Relaxed structures from a DFT study of the Σ27 (115)[1-10] symmetric tilt grain boundary in CsCl-type IrAl

They can include metastable forms and reference structures, such as a clean host or a free molecule. Learned potentials proposed many of the starting structures, and made any amorphous part.

One form of the boundary (42 Al and 42 Ir atoms), relaxed in r2SCAN:
84
Lattice="4.2336 0 0 -2.1168 10.9992 0 0 0 25.1143" pbc="T T T"
Ir 2.117 8.74 0.098
Al 0 4.24 0.455
Ir 0 10.767 0.688
Al 2.117 6.283 1.014
Ir 0 1.802 1.318
Al 0 8.322 1.552
Ir 2.117 3.82 1.875
Al 2.117 10.359 2.177
Ir 0 5.821 2.464
Al 2.117 1.398 2.791
Ir 2.117 7.908 2.929
Al 0 3.378 3.49
Ir 0 9.931 3.577
Al 2.117 5.324 3.913
Ir 0 0.932 4.164
Al 0 7.544 4.346
Ir 2.117 2.959 4.838
Al 2.117 9.542 5.28
Al 2.117 0.489 5.61
Ir 0 4.938 5.553
Ir 2.117 7.057 5.593
Al 0 7.167 6.903
Ir 0 0.538 6.989
Al 2.117 4.911 7.033
Al 0 3.023 7.375
Ir 0 9.564 7.561
Al 2.117 1.102 8.286
Ir 2.117 7.508 8.265
Ir 0 5.404 8.641
Al 2.117 9.949 8.916
Ir 2.117 3.457 9.152
Al 0 7.943 9.574
Ir 0 1.434 9.775
Al 2.117 5.87 10.094
Ir 0 10.405 10.394
Al 0 3.844 10.629
Ir 2.117 8.37 11.031
Al 2.117 1.859 11.198
Ir 0 6.307 11.552
Al 2.117 10.823 11.809
Ir 2.117 4.301 12.125
Al 0 8.793 12.428
Ir 0 2.259 12.655
Al 2.117 6.759 13.013
Ir 2.117 0.232 13.245
Al 0 4.716 13.571
Ir 2.117 9.198 13.875
Al 2.117 2.677 14.11
Ir 0 7.179 14.432
Al 0 0.64 14.734
Ir 2.117 5.178 15.021
Al 0 9.601 15.348
Ir 0 3.091 15.486
Al 2.117 7.621 16.047
Ir 2.117 1.068 16.134
Al 0 5.675 16.47
Ir 2.117 10.067 16.721
Al 2.117 3.455 16.903
Ir 0 8.04 17.395
Al 0 1.457 17.837
Ir 2.117 6.061 18.11
Ir 0 3.942 18.15
Al 0 10.511 18.167
Al 2.117 3.832 19.46
Ir 2.117 10.461 19.546
Al 0 6.088 19.59
Al 2.117 7.976 19.933
Ir 2.117 1.435 20.118
Ir 0 3.491 20.822
Al 0 9.897 20.843
Ir 2.117 5.595 21.199
Al 0 1.05 21.474
Ir 0 7.543 21.709
Al 2.117 3.056 22.132
Ir 2.117 9.565 22.332
Al 0 5.129 22.651
Ir 2.117 0.595 22.951
Al 2.117 7.155 23.186
Ir 0 2.63 23.588
Al 0 9.14 23.755
Ir 2.117 4.692 24.109
Al 0 0.176 24.367
Ir 0 6.699 24.682
Al 2.117 2.206 24.985

One form of the boundary (86 Al and 86 Ir atoms), relaxed in r2SCAN:
172
Lattice="8.4672 0 0 2.1168 10.9992 0 0 0 25.7188" pbc="T T T"
Al 6.316 4.313 0.15
Al 2.085 4.317 0.157
Ir 2.086 10.833 0.426
Ir 6.319 10.833 0.438
Al 4.205 6.361 0.76
Al 8.433 6.356 0.754
Ir 6.309 1.843 1.031
Ir 2.093 1.863 1.039
Al 2.094 8.39 1.328
Al 6.316 8.398 1.334
Ir 8.437 3.915 1.53
Ir 4.196 3.901 1.582
Al 8.433 10.38 1.899
Al 4.207 10.422 1.967
Ir 2.092 5.915 2.204
Ir 6.315 5.924 2.181
Al 4.187 1.446 2.52
Al 8.451 1.406 2.456
Ir 4.202 7.976 2.735
Ir 8.443 7.961 2.727
Al 6.286 3.481 3.036
Al 2.101 3.472 3.104
Ir 2.072 9.991 3.351
Ir 6.329 9.995 3.378
Al 8.462 5.434 3.64
Al 4.178 5.437 3.674
Ir 6.307 0.93 3.895
Ir 2.097 0.997 3.954
Al 2.094 7.614 4.197
Al 6.33 7.623 4.175
Ir 8.424 3.028 4.267
Ir 4.157 3.034 4.526
Ir 6.307 5.084 5.121
Al 4.271 9.594 5.098
Al 8.405 9.571 5.133
Ir 2.09 4.948 5.299
Al 8.486 0.411 5.443
Ir 8.455 7.086 5.444
Al 4.216 0.584 5.5
Ir 4.213 7.12 5.451
Al 6.322 2.656 5.601
Ir 8.588 2.58 6.779
Al 2.115 7.074 6.803
Al 6.358 7.13 6.795
Ir 2.141 0.487 6.911
Ir 6.391 0.538 6.933
Al 2.693 2.933 6.851
Al 4.352 5.025 6.973
Al 8.473 5.055 7.062
Ir 2.144 9.483 7.53
Ir 6.417 9.542 7.524
Al 6.451 2.977 8.068
Ir 8.483 7.447 8.209
Ir 4.269 7.465 8.196
Al 4.241 0.998 8.313
Al 8.522 0.868 8.47
Ir 2.155 5.355 8.634
Ir 6.367 5.416 8.672
Al 4.272 9.9 8.877
Al 8.509 9.884 8.893
Ir 4.226 3.4 9.161
Ir 8.515 3.415 9.394
Al 2.147 7.855 9.533
Al 6.376 7.913 9.548
Ir 2.159 1.349 9.836
Ir 6.358 1.307 9.879
Al 4.254 5.831 10.089
Al 8.509 5.829 10.108
Ir 2.143 10.308 10.447
Ir 6.386 10.329 10.421
Al 2.167 3.793 10.675
Al 6.371 3.806 10.713
Ir 4.261 8.308 11.016
Ir 8.501 8.295 11.023
Al 4.251 1.797 11.252
Al 8.505 1.783 11.284
Ir 2.153 6.242 11.551
Ir 6.378 6.257 11.572
Al 4.275 10.762 11.828
Al 8.49 10.725 11.879
Ir 4.267 4.23 12.154
Ir 8.5 4.245 12.202
Al 2.152 8.706 12.445
Al 6.378 8.721 12.435
Ir 2.151 2.202 12.724
Ir 6.375 2.183 12.73
Al 4.268 6.686 13.009
Al 8.499 6.682 13.016
Ir 4.265 0.166 13.297
Ir 8.498 0.166 13.286
Al 2.151 4.643 13.613
Al 6.379 4.638 13.619
Ir 8.491 9.136 13.899
Ir 4.274 9.156 13.89
Al 4.268 2.601 14.194
Al 8.49 2.609 14.188
Ir 2.147 7.084 14.39
Ir 6.388 7.099 14.441
Al 2.151 0.619 14.758
Al 6.377 0.577 14.827
Ir 4.269 5.075 15.041
Ir 8.492 5.084 15.064
Al 2.133 9.593 15.316
Al 6.397 9.553 15.38
Ir 2.141 3.039 15.586
Ir 6.382 3.023 15.595
Al 4.298 7.518 15.896
Al 8.483 7.527 15.963
Ir 4.255 1.004 16.237
Ir 8.512 1.008 16.21
Al 2.122 5.565 16.499
Al 6.406 5.562 16.533
Ir 8.487 10.002 16.813
Ir 4.277 10.069 16.754
Al 4.254 3.376 17.034
Al 8.49 3.385 17.057
Ir 2.16 7.972 17.127
Ir 6.427 7.966 17.386
Al 2.179 1.428 17.993
Al 6.313 1.406 17.958
Ir 4.277 5.915 17.98
Ir 8.493 6.051 18.158
Ir 2.129 3.913 18.304
Ir 6.371 3.879 18.311
Al 2.098 10.589 18.302
Al 6.368 10.415 18.359
Al 4.262 8.343 18.46
Ir 1.996 8.419 19.639
Al 4.226 3.87 19.655
Al 8.469 3.925 19.663
Al 7.891 8.067 19.71
Al 6.232 5.974 19.833
Ir 4.193 10.462 19.792
Ir 8.443 10.512 19.77
Al 2.111 5.944 19.921
Ir 4.167 1.457 20.384
Ir 8.44 1.517 20.39
Al 4.133 8.022 20.928
Ir 6.315 3.534 21.055
Ir 2.101 3.552 21.068
Al 6.343 10.002 21.173
Al 2.062 10.132 21.329
Ir 4.217 5.583 21.531
Ir 8.429 5.644 21.493
Al 6.312 1.099 21.736
Al 2.075 1.116 21.753
Ir 6.358 7.6 22.021
Ir 2.069 7.584 22.254
Al 4.208 3.087 22.407
Al 8.437 3.144 22.392
Ir 8.425 9.65 22.695
Ir 4.226 9.693 22.739
Al 6.33 5.168 22.949
Al 2.075 5.17 22.967
Ir 4.198 0.67 23.281
Ir 8.441 0.691 23.306
Al 8.417 7.206 23.535
Al 4.213 7.193 23.572
Ir 2.083 2.704 23.882
Ir 6.323 2.692 23.875
Al 2.079 9.216 24.143
Al 6.333 9.202 24.111
Ir 4.206 4.742 24.432
Ir 8.431 4.757 24.411
Al 6.309 0.237 24.687
Al 2.094 0.274 24.739
Ir 6.317 6.77 25.014
Ir 2.084 6.755 25.061
Al 4.206 2.279 25.295
Al 8.432 2.293 25.305
Ir 4.209 8.816 25.589
Ir 8.433 8.798 25.583

One form of the boundary (86 Al and 86 Ir atoms), relaxed in r2SCAN:
172
Lattice="8.4672 0 0 -2.1168 10.9992 0 0 0 25.7202" pbc="T T T"
Ir 6.327 8.81 0.138
Ir 2.082 8.809 0.153
Al -0.032 4.321 0.432
Al 4.201 4.315 0.43
Ir -0.024 10.834 0.696
Ir 4.195 10.836 0.724
Al 2.084 6.362 1.033
Al 6.321 6.36 1.037
Ir -0.04 1.853 1.319
Ir 4.21 1.858 1.306
Al -0.028 8.393 1.602
Al 4.204 8.4 1.617
Ir 2.087 3.913 1.803
Ir 6.313 3.905 1.864
Al 2.092 10.424 2.243
Al 6.314 10.383 2.179
Ir -0.032 5.93 2.46
Ir 4.206 5.914 2.48
Al 2.105 1.413 2.729
Al 6.3 1.445 2.804
Ir 2.091 7.975 3.011
Ir 6.32 7.966 3.008
Al -0.064 3.488 3.318
Al 4.216 3.467 3.376
Ir -0.04 10 3.62
Ir 4.207 9.991 3.665
Al 2.112 5.437 3.915
Al 6.294 5.44 3.951
Ir -0.044 0.935 4.173
Ir 4.212 0.996 4.233
Ir 2.074 3.031 4.546
Al -0.02 7.645 4.464
Al 4.212 7.595 4.468
Ir 6.271 3.037 4.806
Ir -0.045 5.085 5.393
Al 2.156 9.581 5.387
Al 6.288 9.585 5.399
Ir 4.209 4.957 5.568
Al 2.138 0.407 5.722
Ir 2.103 7.087 5.72
Ir 6.332 7.121 5.732
Al 6.329 0.591 5.777
Al -0.028 2.659 5.881
Ir 2.235 2.577 7.06
Al 4.805 2.933 7.125
Al 0.009 7.095 7.074
Al 4.23 7.099 7.082
Ir 0.036 0.532 7.208
Ir 4.258 0.486 7.19
Al 6.468 5.018 7.248
Al 2.127 5.054 7.337
Ir 0.033 9.494 7.805
Ir 4.289 9.521 7.807
Al 0.101 2.973 8.348
Ir 6.379 7.448 8.477
Ir 2.139 7.456 8.485
Al 6.356 0.99 8.589
Al 2.169 0.869 8.751
Ir 4.269 5.349 8.904
Ir 0.021 5.413 8.955
Al 2.156 9.9 9.159
Al 6.388 9.877 9.166
Ir 6.343 3.397 9.437
Ir 2.164 3.411 9.675
Al 0.024 7.897 9.833
Al 4.264 7.864 9.807
Ir 4.274 1.348 10.115
Ir 0.006 1.302 10.156
Al 2.163 5.83 10.384
Al 6.366 5.823 10.369
Ir 0.025 10.315 10.733
Ir 4.267 10.316 10.692
Al 0.021 3.806 10.988
Al 4.282 3.79 10.959
Ir 2.146 8.303 11.294
Ir 6.381 8.294 11.301
Al 6.363 1.794 11.521
Al 2.158 1.782 11.573
Ir 4.268 6.241 11.827
Ir 0.029 6.252 11.854
Al 2.155 10.758 12.108
Al 6.376 10.724 12.155
Ir 6.382 4.227 12.431
Ir 2.15 4.242 12.482
Al 0.031 8.706 12.732
Al 4.263 8.715 12.705
Ir 0.024 2.189 12.998
Ir 4.269 2.19 13.013
Al 2.15 6.685 13.29
Al 6.383 6.679 13.292
Ir 2.155 0.163 13.584
Ir 6.374 0.165 13.556
Al 0.03 4.64 13.897
Al 4.266 4.638 13.893
Ir 2.14 9.141 14.166
Ir 6.391 9.146 14.18
Al 2.147 2.6 14.477
Al 6.378 2.606 14.462
Ir 0.037 7.094 14.724
Ir 4.263 7.086 14.663
Al 0.036 0.616 15.039
Al 4.258 0.576 15.103
Ir 2.145 5.085 15.34
Ir 6.382 5.069 15.321
Al 4.246 9.587 15.589
Al 0.05 9.554 15.664
Ir 0.031 3.034 15.868
Ir 4.259 3.024 15.871
Al 2.135 7.532 16.236
Al 6.414 7.511 16.178
Ir 2.143 1.008 16.525
Ir 6.39 1 16.48
Al 0.057 5.559 16.811
Al 4.239 5.562 16.775
Ir 6.394 10.064 17.033
Ir 2.139 10.003 17.093
Al 2.138 3.404 17.328
Al 6.371 3.354 17.324
Ir 4.276 7.969 17.406
Ir 0.079 7.962 17.666
Al 4.195 1.418 18.247
Al 0.062 1.414 18.259
Ir 6.395 5.914 18.253
Ir 2.141 6.042 18.428
Ir 0.019 3.879 18.592
Ir 4.248 3.912 18.58
Al 0.021 10.409 18.638
Al 4.213 10.593 18.582
Al 6.379 8.34 18.741
Al 2.12 3.9 19.942
Al 6.341 3.904 19.934
Ir 4.116 8.422 19.92
Al 1.545 8.066 19.985
Al -0.118 5.981 20.108
Ir 2.092 10.513 20.051
Ir 6.315 10.467 20.068
Al 4.224 5.945 20.197
Ir 2.061 1.478 20.667
Ir 6.318 1.505 20.666
Al 6.25 8.026 21.208
Ir 4.212 3.543 21.345
Ir -0.028 3.551 21.337
Al -0.006 10.009 21.449
Al 4.181 10.13 21.611
Ir 6.329 5.586 21.815
Ir 2.081 5.65 21.764
Al -0.037 1.122 22.026
Al 4.195 1.099 22.019
Ir 0.008 7.602 22.298
Ir 4.186 7.588 22.535
Al 2.087 3.135 22.667
Al 6.327 3.102 22.693
Ir 2.076 9.652 22.975
Ir 6.344 9.697 23.016
Al -0.016 5.176 23.229
Al 4.187 5.169 23.244
Ir 2.083 0.683 23.552
Ir 6.325 0.684 23.593
Al 2.069 7.21 23.819
Al 6.33 7.194 23.848
Ir -0.03 2.705 24.161
Ir 4.205 2.696 24.154
Al -0.013 9.205 24.381
Al 4.192 9.217 24.433
Ir 6.321 4.747 24.714
Ir 2.083 4.758 24.687
Al 4.195 0.241 24.968
Al -0.025 0.275 25.015
Ir -0.032 6.772 25.291
Ir 4.2 6.758 25.343
Al 2.087 2.284 25.566
Al 6.319 2.293 25.592

One form of the boundary (42 Al and 42 Ir atoms), relaxed in r2SCAN:
84
Lattice="4.2336 0 0 -2.1168 10.9992 0 0 0 25.643" pbc="T T T"
Ir 2.117 8.377 0.179
Al 0 3.844 0.47
Ir 0 10.388 0.8
Al 2.117 5.875 1.028
Ir 0 1.384 1.387
Al 0 8.036 1.675
Ir 2.117 3.462 1.826
Ir 0 5.455 2.469
Al 2.117 9.931 2.533
Al 2.117 0.824 2.868
Ir 2.117 7.468 2.906
Al 0 3.128 3.392
Al 2.117 5.127 4.051
Ir 0 0.68 4.33
Al 0 7.281 4.302
Ir 2.117 2.691 4.507
Al 2.117 0.46 5.74
Ir 0 4.947 5.744
Ir 2.117 7.112 5.656
Al 2.117 9.597 6.011
Ir 2.117 2.926 6.909
Al 0 7.496 6.947
Ir 0 0.928 7.268
Al 2.117 5.366 7.426
Ir 0 9.911 7.748
Al 0 3.431 8.046
Ir 2.117 7.891 8.408
Al 2.117 1.325 8.723
Ir 0 5.848 8.941
Al 2.117 10.334 9.196
Ir 2.117 3.851 9.621
Al 0 8.328 9.8
Ir 0 1.779 10.141
Al 2.117 6.286 10.383
Ir 0 10.748 10.713
Al 0 4.235 11
Ir 2.117 8.752 11.282
Al 2.117 2.215 11.587
Ir 0 6.709 11.804
Al 0 0.192 12.186
Ir 2.117 4.683 12.451
Al 0 9.169 12.752
Ir 0 2.622 13.001
Al 2.117 7.155 13.292
Ir 2.117 0.611 13.622
Al 0 5.124 13.849
Ir 2.117 9.615 14.208
Al 2.117 2.963 14.496
Ir 0 7.537 14.648
Ir 2.117 5.544 15.291
Al 0 1.068 15.354
Ir 0 3.532 15.727
Al 0 10.176 15.689
Al 2.117 7.871 16.214
Al 0 5.872 16.873
Al 2.117 3.718 17.124
Ir 2.117 10.319 17.152
Ir 0 8.308 17.329
Ir 0 3.888 18.477
Ir 2.117 6.052 18.565
Al 0 10.539 18.562
Al 0 1.402 18.832
Ir 0 8.073 19.73
Al 2.117 3.503 19.768
Ir 2.117 10.071 20.089
Al 0 5.633 20.247
Ir 2.117 1.088 20.57
Al 2.117 7.568 20.868
Ir 0 3.108 21.229
Al 0 9.674 21.545
Ir 2.117 5.151 21.763
Al 0 0.666 22.018
Ir 0 7.148 22.442
Al 2.117 2.672 22.621
Ir 2.117 9.22 22.962
Al 0 4.713 23.205
Ir 2.117 0.252 23.535
Al 2.117 6.764 23.822
Ir 0 2.248 24.103
Al 0 8.785 24.409
Ir 2.117 4.291 24.625
Al 2.117 10.808 25.007
Ir 0 6.316 25.272
Al 2.117 1.83 25.573

One form of the boundary (42 Al and 42 Ir atoms), relaxed in r2SCAN:
84
Lattice="4.2336 0 0 -2.1168 10.9992 0 0 0 25.5285" pbc="T T T"
Al 1.058 7.535 0.114
Ir 3.175 3.07 0.43
Al -1.058 9.539 0.664
Ir 1.058 5.058 0.996
Al 3.175 0.61 1.309
Ir -1.058 7.079 1.554
Al 1.058 2.653 1.915
Ir 1.058 9.171 2.039
Al 3.175 4.617 2.558
Ir 1.058 0.146 2.701
Al 1.058 6.6 2.975
Ir 3.175 2.182 3.35
Al -1.058 8.757 3.594
Ir 1.058 4.142 4.105
Ir -1.058 6.241 4.447
Al 1.058 10.795 4.379
Al 1.058 1.676 4.632
Ir 1.058 8.281 4.723
Al 3.175 3.971 5.924
Al 1.058 5.976 5.924
Ir -1.058 10.435 5.924
Ir 1.058 8.281 7.125
Al 1.058 1.676 7.215
Ir -1.058 6.241 7.4
Al 1.058 10.795 7.468
Ir 1.058 4.142 7.742
Al -1.058 8.757 8.253
Ir 3.175 2.182 8.497
Al 1.058 6.6 8.872
Ir 1.058 0.146 9.146
Al 3.175 4.617 9.289
Ir 1.058 9.171 9.808
Al 1.058 2.653 9.932
Ir -1.058 7.079 10.294
Al 3.175 0.61 10.538
Ir 1.058 5.058 10.851
Al -1.058 9.539 11.183
Ir 3.175 3.07 11.417
Al 1.058 7.535 11.734
Ir 1.058 1.01 11.971
Al -1.058 5.5 12.306
Ir 1.058 9.989 12.641
Al 1.058 3.464 12.878
Ir -1.058 7.93 13.194
Al 3.175 1.46 13.428
Ir 1.058 5.941 13.761
Al -1.058 10.389 14.074
Ir 3.175 3.92 14.318
Al 1.058 8.346 14.68
Ir 1.058 1.828 14.804
Al -1.058 6.382 15.323
Ir 1.058 10.853 15.465
Al 1.058 4.399 15.74
Ir -1.058 8.818 16.115
Al 3.175 2.242 16.359
Ir 1.058 6.857 16.87
Al 1.058 0.204 17.143
Ir 3.175 4.758 17.212
Al 1.058 9.323 17.397
Ir 1.058 2.718 17.487
Ir 3.175 0.564 18.688
Al 1.058 5.023 18.688
Al -1.058 7.029 18.688
Ir 1.058 2.718 19.889
Al 1.058 9.323 19.979
Al 1.058 0.204 20.233
Ir 3.175 4.758 20.164
Ir 1.058 6.857 20.506
Al 3.175 2.242 21.017
Ir -1.058 8.818 21.261
Al 1.058 4.399 21.636
Ir 1.058 10.853 21.91
Al -1.058 6.382 22.053
Ir 1.058 1.828 22.572
Al 1.058 8.346 22.696
Ir 3.175 3.92 23.058
Al -1.058 10.389 23.302
Ir 1.058 5.941 23.615
Al 3.175 1.46 23.947
Ir -1.058 7.93 24.182
Al 1.058 3.464 24.498
Ir 1.058 9.989 24.735
Al -1.058 5.5 25.07
Ir 1.058 1.01 25.405

One form of the boundary (80 Al and 80 Ir atoms), relaxed in r2SCAN:
160
Lattice="8.4672 0 0 2.1168 10.9992 0 0 0 24.1313" pbc="T T T"
Al 2.12 4.117 0.28
Al 6.36 4.116 0.296
Ir 2.11 10.601 0.558
Ir 6.351 10.588 0.555
Al 4.235 6.146 0.875
Al 8.463 6.158 0.887
Ir 2.122 1.657 1.07
Ir 6.352 1.653 1.081
Al 2.083 8.144 1.49
Al 6.347 8.114 1.516
Ir 4.24 3.664 1.664
Ir 8.483 3.687 1.69
Al 8.452 10.126 2.026
Al 4.239 10.152 1.995
Ir 2.096 5.69 2.283
Ir 6.384 5.689 2.318
Al 4.236 1.226 2.521
Al 8.468 1.288 2.529
Ir 4.166 7.779 2.806
Ir 8.497 7.727 3.005
Al 6.463 3.243 3.296
Al 2.042 3.265 3.295
Ir 6.347 9.641 3.54
Ir 2.115 9.746 3.525
Al 4.231 5.223 3.611
Ir 2.108 0.808 3.803
Ir 6.357 0.812 3.809
Al 8.515 5.233 3.792
Ir 4.231 2.865 4.541
Ir 6.404 4.933 5.138
Ir 2.207 5.054 5.129
Al 1.804 7.512 5.147
Al 4.192 9.509 5.106
Al 8.504 9.566 5.114
Al 4.227 0.5 5.183
Al 8.471 0.809 5.158
Ir 4.668 7.036 5.186
Al 7.117 7.354 5.164
Ir 2.109 0.712 6.518
Ir 6.361 0.721 6.517
Al 8.516 5.165 6.493
Al 4.256 4.958 6.559
Ir 2.116 9.633 6.72
Ir 6.352 9.557 6.716
Al 2.122 3.183 6.932
Al 6.42 3.163 6.943
Ir 8.488 7.641 7.317
Ir 4.159 7.677 7.524
Al 4.239 1.228 7.749
Al 8.472 1.223 7.772
Ir 2.118 5.6 7.986
Ir 6.364 5.603 7.982
Al 4.24 10.045 8.297
Al 8.455 10.03 8.266
Ir 4.237 3.599 8.627
Ir 8.487 3.609 8.58
Al 6.348 8.039 8.772
Al 2.075 8.063 8.796
Ir 2.128 1.583 9.217
Ir 6.35 1.582 9.21
Al 4.237 6.055 9.422
Al 8.468 6.071 9.385
Ir 2.113 10.527 9.726
Ir 6.352 10.52 9.723
Al 2.121 4.041 10
Al 6.365 4.038 9.994
Ir 4.227 8.498 10.332
Ir 8.462 8.496 10.302
Al 4.244 2.004 10.626
Al 8.468 2.012 10.612
Ir 2.11 6.464 10.865
Ir 6.354 6.473 10.878
Al 4.231 10.958 11.173
Al 8.472 10.966 11.17
Ir 4.235 4.454 11.507
Ir 8.475 4.454 11.486
Al 2.117 8.915 11.734
Al 6.341 8.933 11.724
Ir 6.359 2.422 12.036
Ir 2.123 2.425 12.06
Al 8.464 6.882 12.346
Al 4.224 6.883 12.361
Ir 4.233 0.411 12.621
Ir 8.474 0.398 12.624
Al 6.349 4.853 12.941
Al 2.121 4.841 12.953
Ir 4.232 9.346 13.147
Ir 8.462 9.343 13.136
Al 4.237 2.885 13.582
Al 8.501 2.855 13.555
Ir 6.344 7.335 13.729
Ir 2.101 7.312 13.756
Al 6.345 0.847 14.06
Al 2.132 0.873 14.092
Ir 8.488 5.309 14.349
Ir 4.2 5.31 14.383
Al 2.116 9.711 14.595
Al 6.348 9.773 14.587
Ir 6.418 3.22 14.872
Ir 2.087 3.273 15.071
Al 8.542 7.734 15.36
Al 4.121 7.756 15.362
Ir 8.469 1.253 15.59
Ir 4.237 1.358 15.606
Al 6.352 5.776 15.676
Al 2.069 5.767 15.857
Ir 4.227 10.187 15.875
Ir 8.476 10.191 15.869
Ir 6.353 8.134 16.607
Al 2.08 1.433 17.18
Al 6.392 1.49 17.172
Al 8.78 3.487 17.213
Al 3.467 3.645 17.23
Ir 8.377 5.945 17.195
Ir 4.18 6.066 17.204
Al 2.113 10.191 17.224
Al 6.357 10.499 17.249
Ir 5.916 3.963 17.252
Al 2.068 5.834 18.559
Al 6.328 6.041 18.625
Ir 4.223 10.278 18.582
Ir 8.475 10.287 18.583
Ir 4.232 1.442 18.781
Ir 8.468 1.367 18.785
Al 4.164 7.836 19.008
Al 8.462 7.817 18.997
Ir 2.096 3.358 19.383
Ir 6.425 3.323 19.589
Al 2.112 9.776 19.838
Al 6.345 9.772 19.814
Ir 4.22 5.396 20.047
Ir 8.466 5.399 20.052
Al 2.129 0.969 20.332
Al 6.344 0.954 20.362
Ir 2.097 7.39 20.645
Ir 6.346 7.4 20.692
Al 4.236 2.96 20.837
Al 8.509 2.936 20.861
Ir 4.234 9.417 21.275
Ir 8.456 9.416 21.283
Al 2.116 4.928 21.451
Al 6.347 4.944 21.488
Ir 4.232 0.48 21.789
Ir 8.471 0.473 21.791
Al 4.219 6.961 22.06
Al 8.463 6.958 22.066
Ir 2.122 2.503 22.368
Ir 6.357 2.502 22.397
Al 2.116 8.987 22.677
Al 6.34 8.995 22.692
Ir 4.23 4.527 22.944
Ir 8.474 4.535 22.931
Al 2.112 0.033 23.236
Al 6.353 0.041 23.239
Ir 2.109 6.545 23.552
Ir 6.349 6.545 23.572
Al 4.243 2.066 23.79
Al 8.467 2.084 23.799
Ir 4.225 8.577 24.101
Ir 8.461 8.574 24.125

The cleaved cell (42 Al and 42 Ir atoms), relaxed in r2SCAN:
84
Lattice="4.2336 0 0 -2.1168 10.9992 0 0 0 38.1143" pbc="T T F"
Al 0.002 7.163 6.668
Ir 0.002 0.592 6.956
Ir 0.002 9.593 7.4
Al 0.002 3.052 7.597
Ir 2.119 7.555 7.861
Al 2.119 1.096 8.088
Ir 0.002 5.442 8.442
Al 2.119 9.916 8.718
Ir 2.119 3.44 9.024
Al 0.002 7.937 9.312
Ir 0.002 1.424 9.654
Al 2.119 5.906 9.739
Ir 0.002 10.406 10.217
Al 0.002 3.887 10.44
Ir 2.119 8.357 10.79
Al 2.119 1.869 11.007
Ir 0.002 6.338 11.353
Al 2.119 10.803 11.623
Ir 2.119 4.334 11.914
Al 0.002 8.787 12.205
Ir 0.002 2.266 12.461
Al 2.119 6.767 12.78
Ir 2.119 0.232 13.059
Al 0.002 4.734 13.35
Ir 2.119 9.198 13.67
Al 2.119 2.696 13.89
Ir 0.002 7.194 14.235
Al 0.002 0.651 14.529
Ir 2.119 5.197 14.807
Al 0.002 9.604 15.143
Ir 0.002 3.104 15.273
Al 2.119 7.629 15.836
Ir 2.119 1.078 15.932
Al 0.002 5.681 16.25
Ir 2.119 10.074 16.518
Al 2.119 3.476 16.677
Ir 0.002 8.045 17.202
Al 0.002 1.468 17.628
Ir 0.002 3.952 17.934
Ir 2.119 6.057 17.89
Al 0.002 10.51 17.953
Al 2.119 3.824 19.238
Ir 2.119 10.457 19.336
Al 0.002 6.096 19.369
Al 2.119 7.974 19.705
Ir 2.119 1.426 19.893
Ir 0.002 3.486 20.598
Al 0.002 9.888 20.628
Ir 2.119 5.593 20.969
Al 0.002 1.05 21.257
Ir 0.002 7.542 21.494
Al 2.119 3.051 21.906
Ir 2.119 9.565 22.123
Al 0.002 5.129 22.426
Ir 2.119 0.59 22.734
Al 2.119 7.152 22.963
Ir 0.002 2.627 23.366
Al 0.002 9.132 23.542
Ir 2.119 4.691 23.873
Al 0.002 0.169 24.144
Ir 0.002 6.706 24.454
Al 2.119 2.206 24.754
Ir 2.119 8.732 25.017
Al 0.002 4.255 25.347
Ir 0.002 10.752 25.592
Al 2.119 6.28 25.898
Ir 0.002 1.792 26.205
Al 0.002 8.306 26.486
Ir 2.119 3.824 26.742
Al 2.119 10.35 27.071
Ir 0.002 5.867 27.331
Al 2.119 1.361 27.628
Ir 2.119 7.902 27.876
Al 0.002 3.375 28.334
Ir 0.002 9.89 28.513
Al 2.119 5.436 28.757
Ir 0.002 0.874 29.105
Al 0.002 7.476 29.513
Ir 2.119 2.959 29.617
Al 2.119 9.434 29.94
Ir 0.002 5.01 30.228
Al 2.119 0.656 30.361
Ir 2.119 7.013 30.648
Al 2.119 4.607 31.446

The cleaved cell (42 Al and 42 Ir atoms), relaxed in r2SCAN:
84
Lattice="4.2336 0 0 -2.1168 10.9992 0 0 0 38.1143" pbc="T T F"
Al 0.002 7.297 7.021
Ir 0.002 0.555 7.387
Al 2.119 5.108 7.617
Ir 0.002 9.532 7.887
Al 0.002 2.921 8
Ir 2.119 7.456 8.322
Al 2.119 1.055 8.483
Ir 0.002 5.42 8.843
Al 2.119 9.933 9.186
Ir 2.119 3.447 9.472
Al 0.002 7.967 9.786
Ir 0.002 1.442 10.116
Al 2.119 5.928 10.356
Ir 0.002 10.428 10.7
Al 0.002 3.88 10.927
Ir 2.119 8.369 11.241
Al 2.119 1.851 11.513
Ir 0.002 6.335 11.786
Al 2.119 10.819 12.114
Ir 2.119 4.325 12.387
Al 0.002 8.808 12.688
Ir 0.002 2.275 12.942
Al 2.119 6.782 13.274
Ir 2.119 0.241 13.554
Al 0.002 4.742 13.839
Ir 2.119 9.208 14.144
Al 2.119 2.694 14.393
Ir 0.002 7.197 14.685
Al 0.002 0.66 15.032
Ir 2.119 5.201 15.277
Al 0.002 9.607 15.634
Ir 0.002 3.114 15.755
Al 2.119 7.634 16.324
Ir 2.119 1.086 16.43
Al 0.002 5.697 16.732
Ir 2.119 10.08 17.006
Al 2.119 3.488 17.165
Ir 0.002 8.053 17.676
Al 0.002 1.477 18.15
Ir 0.002 3.964 18.415
Ir 2.119 6.066 18.374
Al 0.002 10.506 18.446
Al 2.119 3.815 19.721
Ir 2.119 10.444 19.827
Al 0.002 6.098 19.858
Al 2.119 7.962 20.214
Ir 2.119 1.412 20.376
Ir 0.002 3.468 21.077
Al 0.002 9.869 21.119
Ir 2.119 5.575 21.463
Al 0.002 1.034 21.746
Ir 0.002 7.525 21.996
Al 2.119 3.036 22.389
Ir 2.119 9.551 22.616
Al 0.002 5.111 22.91
Ir 2.119 0.574 23.223
Al 2.119 7.137 23.458
Ir 0.002 2.609 23.848
Al 0.002 9.12 24.037
Ir 2.119 4.674 24.354
Al 0.002 0.154 24.636
Ir 0.002 6.692 24.946
Al 2.119 2.189 25.241
Ir 2.119 8.724 25.509
Al 0.002 4.24 25.824
Ir 0.002 10.742 26.091
Al 2.119 6.267 26.382
Ir 0.002 1.774 26.692
Al 0.002 8.297 26.972
Ir 2.119 3.822 27.205
Al 2.119 10.342 27.572
Ir 0.002 5.863 27.79
Al 2.119 1.372 28.138
Ir 2.119 7.886 28.349
Al 0.002 3.326 28.781
Ir 0.002 9.871 29.009
Al 2.119 5.395 29.261
Ir 0.002 0.85 29.624
Al 0.002 7.497 29.979
Ir 2.119 2.963 30.054
Al 2.119 9.393 30.437
Ir 0.002 5.038 30.531
Al 2.119 0.658 30.857
Ir 2.119 6.999 31.093
